Relaxed structures: In0.1875Ga0.8125As0.5625P0.4375/In0.4375Al0.3125Ga0.25P on GaAs(001)

Each layer is strained to the substrate's lattice, and an alloy is one quasirandom cell.

A superlattice of the two layers (Al9As13Ga25In14P35), relaxed in r2SCAN:
96
Lattice="7.9917 0 0 0 7.9917 0 0 0 33.7348" pbc="T T T"
Ga -0.001 4.034 0.693
Ga 3.993 4.034 0.681
Ga 3.954 7.943 0.73
In 0.044 7.956 0.718
As 2.018 4.024 2.114
As 5.973 4.017 2.104
P 2.096 7.963 2.202
As 5.903 7.974 2.186
Ga 2.075 1.975 3.501
Ga 5.923 2.018 3.533
Ga 2.039 6.013 3.562
Ga 5.967 5.974 3.563
As 0.008 2.062 4.848
P 7.984 5.931 4.817
P 3.993 1.984 4.933
P 4.016 6.001 4.919
Ga 4.005 4.007 6.208
Ga 7.977 4.064 6.25
Ga 4.015 7.969 6.304
In 7.97 7.93 6.354
As 2.021 4.101 7.601
As 5.961 4.012 7.685
P 2.113 7.88 7.703
P 5.879 7.982 7.791
In 2.03 1.986 9.084
Ga 5.941 1.978 9.099
Ga 2.091 6.005 9.126
Ga 5.907 6.02 9.142
As 7.895 2.067 10.536
As 0.01 5.938 10.454
P 3.991 6.005 10.573
As 4.074 1.985 10.659
Ga 4.008 4.062 11.944
Ga 7.974 4.02 11.97
Ga 3.978 7.925 12.021
In 0.034 7.979 12.058
As 2.021 4.002 13.362
As 5.968 4.028 13.397
P 2.116 7.983 13.49
As 5.895 7.969 13.522
Ga 2.093 1.986 14.802
Ga 5.91 2.033 14.84
Ga 2.04 6.002 14.808
Ga 5.967 5.963 14.884
As 0.012 2.081 16.137
P 0.023 5.916 16.098
P 3.984 5.981 16.208
P 3.993 2.009 16.264
Al 3.987 4.03 17.562
Al 0.013 4.072 17.559
In 0.003 7.93 17.616
Al 3.997 7.955 17.559
P 2.002 4.095 18.878
P 5.992 4.099 18.867
P 2.129 7.901 18.998
P 5.869 7.892 19.002
Al 2.032 5.96 20.342
In 2.035 2.038 20.374
In 5.957 2.039 20.368
Ga 5.946 5.953 20.366
P 0.012 5.987 21.613
P 3.97 5.88 21.746
P 0 1.993 21.834
P 3.997 2.108 21.951
In 0.025 4.055 23.264
Ga 3.98 4.051 23.272
In 0.025 7.921 23.262
In 3.974 7.935 23.268
P 2.109 4.007 24.741
P 5.891 4.106 24.651
P 5.996 7.88 24.762
P 1.998 7.985 24.855
Al 2.035 2.03 26.129
In 5.959 2.029 26.112
Ga 2.031 5.962 26.109
Ga 5.956 5.958 26.103
P 7.987 5.873 27.361
P 0.097 2.114 27.495
P 3.996 5.993 27.477
P 3.9 1.99 27.613
Al 3.982 4.041 28.846
In 0.015 7.94 28.829
Al 0.011 4.046 28.857
Al 3.978 7.937 28.875
P 2.01 4.121 30.17
P 5.978 4.093 30.157
P 2.087 7.878 30.287
P 5.905 7.894 30.252
In 2.031 2.039 31.626
In 5.954 2.022 31.645
Ga 5.961 5.967 31.637
Al 2.017 5.961 31.657
P 7.987 5.903 32.944
P 3.988 5.985 33.035
P 0.006 2.095 33.106
P 3.982 1.991 33.215
